Relaxed structures from a DFT study of one Cr atom on free-standing monolayer h-BN with a six-atom hole (one ring) whose 6 rim atoms each carry one H

They can include metastable forms and reference structures, such as a clean host or a free molecule. Learned potentials proposed many of the starting structures, and made any amorphous part.

A slab (B33CrH6N33, net moment 4 μB), relaxed in r2SCAN+rVV10:
73
Lattice="14.9964 0 0 -7.4982 12.9873 0 0 0 14" pbc="T T F"
H 7.497 11.292 5.823
N -4.938 11.533 5.944
N 4.936 11.533 5.933
H -5.801 12.043 5.868
H 5.799 12.043 5.853
B 6.245 7.951 6.034
B 8.749 7.951 6.035
N -3.742 9.393 6.047
N 3.74 9.393 6.043
N 6.245 9.394 5.976
N 8.749 9.394 5.979
B -4.987 10.114 5.982
B 4.985 10.114 5.975
B 7.497 10.093 5.971
B -3.737 12.285 6.032
B 3.735 12.285 6.023
N 3.753 0.749 6.076
N 6.251 0.745 6.102
N 8.744 0.745 6.1
N 11.241 0.749 6.067
H 1.494 0.881 6.121
H 13.5 0.881 6.104
B 2.53 1.481 6.118
B 5.006 1.468 6.102
B 7.497 1.467 6.107
B 9.988 1.468 6.096
B 12.464 1.481 6.107
N 5.001 2.91 6.119
N 7.497 2.909 6.111
N 9.993 2.91 6.116
N 12.488 2.906 6.15
B 3.755 3.633 6.136
B 6.25 3.632 6.113
B 8.744 3.632 6.112
B 11.239 3.633 6.132
N 3.751 5.074 6.129
N 6.248 5.073 6.104
N 8.746 5.073 6.103
N 11.244 5.074 6.127
B -2.502 5.796 6.133
B 2.499 5.796 6.134
B 4.998 5.793 6.101
B 7.497 5.793 6.089
B 9.996 5.793 6.101
N -2.5 7.236 6.113
N -0.001 7.238 6.134
N 2.497 7.236 6.112
N 4.996 7.234 6.069
N 7.497 7.235 6.056
N 9.998 7.234 6.07
B -3.747 7.954 6.077
B -1.25 7.958 6.117
B 1.247 7.958 6.116
B 3.745 7.954 6.075
N -1.248 9.4 6.103
N 1.246 9.399 6.102
B -2.496 10.121 6.075
B -0.001 10.122 6.106
B 2.493 10.121 6.071
N -2.49 11.565 6.077
N -0.001 11.565 6.106
N 2.488 11.565 6.071
B -1.247 12.287 6.099
B 1.244 12.287 6.096
H -0.001 1.966 6.241
N 2.506 2.907 6.156
N -0.001 2.971 6.218
B -1.252 3.637 6.179
B 1.25 3.637 6.182
N -1.255 5.079 6.158
N 1.252 5.079 6.16
B -0.001 5.796 6.153
Cr 7.485 11.442 8.177

A slab (B33CrH6N33, net moment 2 μB), relaxed in r2SCAN+rVV10:
73
Lattice="14.9964 0 0 -7.4982 12.9873 0 0 0 14" pbc="T T F"
H 13.524 0.86 5.826
H 0.026 1.956 5.845
H 5.826 12.002 5.849
N 0.016 2.958 5.922
N 4.954 11.51 5.924
N 8.759 0.724 6.049
N 11.254 0.725 5.966
B 10.004 1.447 6.018
B 12.485 1.46 5.964
N 2.521 2.89 6.043
N 10.01 2.889 6.038
N 12.506 2.894 5.965
B -1.237 3.625 5.963
B 1.268 3.623 6.005
B 11.256 3.616 6.017
N -1.239 5.064 6.024
N 11.259 5.055 6.048
N 6.265 9.374 6.045
B 5.004 10.093 6.007
N 2.502 11.544 6.026
B 3.749 12.261 5.965
N 3.766 0.731 6.116
N 6.265 0.725 6.099
H 1.506 0.867 6.071
B 5.02 1.449 6.102
B 7.512 1.446 6.077
B 2.544 1.464 6.076
N 5.016 2.89 6.089
N 7.513 2.889 6.08
B 3.771 3.615 6.071
B 6.266 3.611 6.087
B 8.761 3.61 6.067
N 1.268 5.062 6.05
N 3.766 5.055 6.075
N 6.264 5.052 6.086
N 8.762 5.052 6.079
B -2.487 5.779 6.054
B 0.014 5.78 6.05
B 2.516 5.778 6.073
B 5.014 5.773 6.082
B 7.513 5.771 6.087
B 10.011 5.774 6.077
N -2.486 7.219 6.086
N 0.014 7.22 6.078
N 2.513 7.218 6.082
N 5.012 7.214 6.076
N 7.512 7.213 6.09
N 10.012 7.215 6.099
B -3.734 7.937 6.104
B -1.236 7.94 6.09
B 1.263 7.939 6.081
B 3.761 7.935 6.073
B 6.262 7.93 6.072
B 8.762 7.931 6.103
N -3.731 9.375 6.125
N -1.235 9.382 6.105
N 1.261 9.381 6.078
N 3.757 9.373 6.051
N 8.757 9.375 6.117
B -4.979 10.098 6.141
B -2.484 10.102 6.121
B 0.013 10.103 6.091
B 2.509 10.1 6.051
B 7.511 10.068 6.08
H 7.509 11.265 6.077
N -2.478 11.546 6.124
N 0.013 11.546 6.087
B -3.728 12.265 6.141
B -1.234 12.268 6.104
B 1.259 12.267 6.054
N -4.93 11.515 6.173
H -5.8 12.017 6.192
Cr 13.644 0.793 8.174

A slab (B33CrH6N33, net moment 2 μB), relaxed in r2SCAN+rVV10:
73
Lattice="14.9964 0 0 -7.4982 12.9873 0 0 0 14" pbc="T T F"
Cr 7.51 11.426 5.822
H 0.002 1.98 7.802
N 0.002 2.984 7.823
N 6.254 0.758 7.926
N 8.747 0.758 7.924
H 1.497 0.895 7.92
H 13.504 0.895 7.912
B 2.533 1.495 7.919
B 5.01 1.482 7.929
B 7.501 1.48 7.919
B 9.992 1.482 7.926
B 12.468 1.495 7.914
N 2.51 2.92 7.882
N 5.005 2.923 7.912
N 7.501 2.923 7.916
N 9.996 2.923 7.91
N 12.491 2.92 7.879
B 3.758 3.647 7.898
B 6.254 3.645 7.915
B 8.748 3.645 7.914
B 11.243 3.647 7.896
B -1.249 3.651 7.855
B 1.254 3.651 7.857
N -1.251 5.093 7.874
N 1.256 5.093 7.874
N 3.754 5.087 7.902
N 6.252 5.086 7.923
N 8.749 5.086 7.923
N 11.247 5.087 7.901
B -2.498 5.809 7.896
B 0.002 5.809 7.878
B 2.503 5.809 7.896
B 5.002 5.807 7.925
B 7.501 5.806 7.935
B 9.999 5.807 7.925
N -2.496 7.249 7.914
N 2.501 7.25 7.914
N 0.002 7.251 7.895
B -3.743 7.968 7.948
B -1.246 7.971 7.91
B 1.251 7.971 7.909
B 3.748 7.968 7.946
N -1.245 9.413 7.922
N 1.25 9.413 7.921
B 0.002 10.135 7.919
B 2.497 10.134 7.948
N 0.002 11.579 7.919
N 2.491 11.578 7.947
B -1.243 12.301 7.928
B 1.248 12.301 7.926
N 3.757 0.763 7.956
N 11.244 0.763 7.95
N 5 7.247 7.953
N 7.501 7.248 7.965
N 10.001 7.247 7.954
B 6.248 7.964 7.984
B 8.753 7.964 7.985
N -3.739 9.407 7.977
N 3.743 9.407 7.974
N 6.249 9.407 8.034
N 8.753 9.407 8.037
B -4.984 10.127 8.039
B -2.492 10.134 7.951
B 4.989 10.128 8.033
B 7.501 10.107 8.037
N -2.487 11.578 7.95
B -3.734 12.298 7.995
B 3.738 12.298 7.989
N -4.936 11.546 8.078
N 4.94 11.547 8.07
H 5.803 12.057 8.142
H 7.501 11.306 8.178
H -5.799 12.056 8.153

A slab (B33CrH6N33, net moment 4 μB), relaxed in r2SCAN+rVV10:
73
Lattice="14.9964 0 0 -7.4982 12.9873 0 0 0 14" pbc="T T F"
H 13.524 0.859 5.828
H 0.025 1.956 5.823
N 0.016 2.958 5.908
H 5.827 12.002 5.884
N 11.254 0.725 5.978
B 10.004 1.446 6.028
B 12.485 1.46 5.968
N 2.521 2.889 6.043
N 10.01 2.889 6.046
N 12.505 2.894 5.964
B -1.238 3.625 5.958
B 1.268 3.622 6.001
B 11.256 3.615 6.022
N -1.239 5.063 6.027
B 5.004 10.093 6.033
N 2.502 11.543 6.042
N 4.954 11.509 5.953
B 3.749 12.261 5.984
N 3.766 0.731 6.126
N 6.264 0.724 6.11
N 8.758 0.723 6.061
H 1.505 0.866 6.074
B 5.019 1.448 6.112
B 7.512 1.445 6.088
B 2.543 1.463 6.08
N 5.016 2.89 6.097
N 7.513 2.888 6.09
B 3.77 3.614 6.077
B 6.265 3.61 6.097
B 8.761 3.61 6.078
N 1.267 5.062 6.054
N 3.765 5.054 6.084
N 6.263 5.051 6.099
N 8.761 5.051 6.092
N 11.259 5.055 6.056
B -2.488 5.779 6.061
B 0.014 5.779 6.055
B 2.515 5.777 6.081
B 5.014 5.772 6.095
B 7.512 5.77 6.102
B 10.01 5.773 6.089
N -2.486 7.218 6.098
N 0.013 7.22 6.088
N 2.512 7.217 6.095
N 5.012 7.213 6.094
N 7.512 7.212 6.11
N 10.011 7.214 6.116
B -3.734 7.936 6.12
B -1.236 7.939 6.102
B 1.262 7.939 6.094
B 3.76 7.934 6.09
B 6.261 7.929 6.095
B 8.762 7.93 6.124
N -3.732 9.374 6.143
N -1.236 9.381 6.119
N 1.26 9.38 6.093
N 3.756 9.373 6.072
N 6.265 9.373 6.072
N 8.757 9.374 6.142
B -2.484 10.102 6.137
B 0.012 10.102 6.104
B 2.509 10.1 6.068
B 7.51 10.067 6.108
H 7.509 11.264 6.109
N -2.478 11.546 6.139
N 0.012 11.545 6.1
B -1.234 12.267 6.116
B 1.258 12.266 6.068
B -4.979 10.097 6.164
N -4.931 11.514 6.195
H -5.801 12.017 6.216
B -3.728 12.264 6.156
Cr 13.671 0.843 8.177

A slab (B33H6N33), relaxed in r2SCAN+rVV10:
72
Lattice="14.9964 0 0 -7.4982 12.9873 0 0 0 14" pbc="T T F"
N 3.756 0.726 6.995
N 6.254 0.72 6.995
N 8.747 0.72 6.996
N 11.245 0.726 6.999
H 1.497 0.861 6.995
H 13.503 0.861 7.006
B 5.009 1.444 6.995
B 7.5 1.442 6.995
B 9.992 1.444 6.997
B 2.533 1.459 6.995
B 12.468 1.459 7.001
H 0.002 1.944 6.999
N 0.002 2.948 6.998
N 2.51 2.884 6.997
N 5.005 2.886 6.996
N 7.5 2.885 6.996
N 9.996 2.886 6.996
N 12.491 2.884 6.998
B -1.249 3.615 6.998
B 1.253 3.615 6.997
B 3.758 3.61 6.996
B 6.253 3.607 6.996
B 8.748 3.607 6.996
B 11.242 3.61 6.997
N 3.754 5.05 6.997
N 6.252 5.047 6.996
N 8.749 5.048 6.996
N 11.247 5.05 6.996
N -1.251 5.056 6.996
N 1.256 5.056 6.997
B -2.499 5.773 6.996
B 0.002 5.773 6.996
B 2.503 5.773 6.996
B 5.002 5.769 6.997
B 7.5 5.767 6.996
B 9.999 5.769 6.996
N -2.497 7.213 6.995
N 0.002 7.215 6.996
N 2.501 7.213 6.996
N 5.001 7.209 6.997
N 7.5 7.208 6.996
N 10 7.209 6.995
B -3.745 7.931 6.995
B -1.247 7.935 6.995
B 1.251 7.934 6.996
B 3.749 7.931 6.997
B 6.25 7.925 6.997
B 8.751 7.925 6.996
N -3.742 9.37 6.995
N -1.246 9.376 6.995
N 1.25 9.376 6.996
N 3.746 9.37 6.997
N 6.254 9.37 6.998
N 8.747 9.37 6.996
B -4.989 10.092 6.995
B -2.494 10.097 6.995
B 0.002 10.098 6.995
B 2.499 10.097 6.997
B 4.993 10.092 6.998
B 7.5 10.062 6.996
H 7.5 11.258 6.996
N -4.941 11.509 6.994
N -2.488 11.541 6.995
N 0.002 11.541 6.995
N 2.492 11.541 6.997
N 4.945 11.509 7
H -5.811 12.012 6.994
H 5.815 12.012 7.001
B -3.738 12.26 6.994
B -1.244 12.263 6.995
B 1.248 12.263 6.996
B 3.742 12.26 6.999
